Relaxed surfaces of ThAu2Al2 (P4/nmm)

Miller indices refer to the conventional cell with roughly a = 4.4 Å, c = 10.5 Å. A slab's termination, or an adsorbate's site, needn't be the most stable one. Unless it was free, the lattice is the bulk crystal's, which may come from another functional.

A (112) slab (12 Al, 12 Au and 6 Th atoms), relaxed in RPBE:
30
Lattice="6.2816 0 0 0 12.2867 0 0 0 22.3136" pbc="T T F"
Al 0 11.14 7.798
Au 0 4.794 8.146
Au 1.623 9.218 8.271
Au 4.658 9.218 8.271
Al 1.802 2.923 8.462
Al 4.48 2.923 8.462
Th 3.141 12.16 8.53
Th 3.141 6.103 8.749
Al 0 7.244 8.869
Au 0 1.067 8.999
Al 3.141 9.332 10.356
Au 3.141 3.363 10.786
Th 0 4.474 11.1
Al 1.513 1.326 11.157
Al 4.768 1.326 11.157
Au 1.461 7.469 11.157
Au 4.82 7.469 11.157
Th 0 10.465 11.213
Au 3.141 11.576 11.527
Al 3.141 5.607 11.957
Au 0 1.585 13.315
Al 0 7.695 13.444
Th 3.141 8.835 13.564
Th 3.141 2.779 13.784
Al 1.802 12.016 13.852
Al 4.48 12.016 13.852
Au 1.623 5.721 14.042
Au 4.658 5.721 14.042
Au 0 10.145 14.168
Al 0 3.799 14.515

A (112) slab with N added as an adsorbate (12 Al, 12 Au, 1 N and 6 Th atoms), relaxed in RPBE with the first 18 atoms held:
31
Lattice="6.2816 0 0 0 12.2867 0 0 0 22.3136" pbc="T T F"
Al 0 11.14 6.548
Au 0 4.794 6.896
Au 1.623 9.218 7.021
Au 4.658 9.218 7.021
Al 1.802 2.923 7.212
Al 4.48 2.923 7.212
Th 3.141 12.16 7.28
Th 3.141 6.103 7.499
Al 0 7.244 7.619
Au 0 1.067 7.749
Al 3.141 9.332 9.106
Au 3.141 3.363 9.536
Al 1.513 1.326 9.907
Al 4.768 1.326 9.907
Th 0 4.474 9.85
Au 1.461 7.469 9.907
Au 4.82 7.469 9.907
Th 0 10.465 9.963
Au 3.141 11.536 10.329
Al 3.141 5.599 10.712
Au 0 1.751 11.977
Al 0 7.684 12.179
Th 3.141 8.782 12.263
Al 1.702 12.079 12.556
Al 4.579 12.079 12.556
Th 3.141 2.737 12.745
Au 1.64 5.761 12.831
Au 4.642 5.761 12.831
Au 0 10.138 12.934
Al 0 3.875 13.347
N 3.141 0.67 13.411
